Relaxed point defects in Co4Si (P-1)

Each is one defect in a periodic cell, named by the atoms that it adds and removes. Nearby atoms may have rearranged, and its site needn't be the most stable one. Unless it was free, the lattice is the bulk crystal's, which may come from another functional.

One interstitial H atom (Co48HSi12, net moment 73.6 μB), relaxed in r2SCAN with the lattice free:
61
Lattice="6.4722 -6.1478 0.0091 -0.0142 12.2655 0.0206 -2.2072 3.8213 8.0839" pbc="T T T"
Co 5.002 -3.64 1.039
Si 2.84 -2.399 1.026
Co 5.008 -1.198 1.022
Co 2.878 0.022 0.983
Co 0.716 1.343 0.996
Co 5.021 1.315 1.008
Co 2.851 2.498 1.045
Si 0.669 3.742 1.025
Si 4.984 3.729 1.045
Co 2.838 4.936 1.028
Co 4.993 6.135 1.041
Co 0.707 6.152 0.992
Co 2.855 7.45 1.009
Co 0.687 8.622 1.046
Co 0.715 11.042 1.064
Si 1.395 0.089 2.93
Si -0.768 6.227 2.936
Co 3.568 1.266 3.023
Co 1.442 2.52 3.047
Si 3.537 6.218 2.957
Co 1.402 7.397 3.033
Co -0.759 13.543 3.039
Co 3.582 -1.21 3.064
Co -0.673 3.743 3.066
Co 3.637 3.733 3.08
Co 1.419 4.925 3.073
Co -0.721 8.659 3.053
Co 3.587 8.653 3.067
Co 1.479 9.86 3.096
Co -0.741 11.059 3.088
Co 5.007 -1.119 5.018
Co 2.787 0.08 5.01
Co 0.678 1.287 5.039
Co 2.847 5.015 5.033
Co 0.628 6.207 5.025
Co 4.939 6.197 5.04
Co 0.683 11.15 5.041
Co 5.024 -3.603 5.067
Co 4.986 1.281 5.053
Co 2.863 2.543 5.072
Si 0.728 3.722 5.149
Co 2.823 7.42 5.059
Co 0.697 8.674 5.083
Si 5.033 3.713 5.17
Si 2.87 9.851 5.176
Co 3.55 -1.102 7.042
Co 3.578 1.318 7.06
Co 1.41 2.49 7.097
Co -0.728 3.806 7.065
Co 3.558 3.788 7.114
Co 1.427 5.004 7.078
Si -0.719 6.211 7.061
Si 3.596 6.198 7.08
Co 1.414 7.442 7.061
Co -0.756 8.625 7.098
Co 3.549 8.597 7.11
Co 1.387 9.918 7.123
Co -0.743 11.138 7.084
Si 1.425 12.339 7.08
Co -0.737 13.58 7.067
H -2.2 3.822 8.08
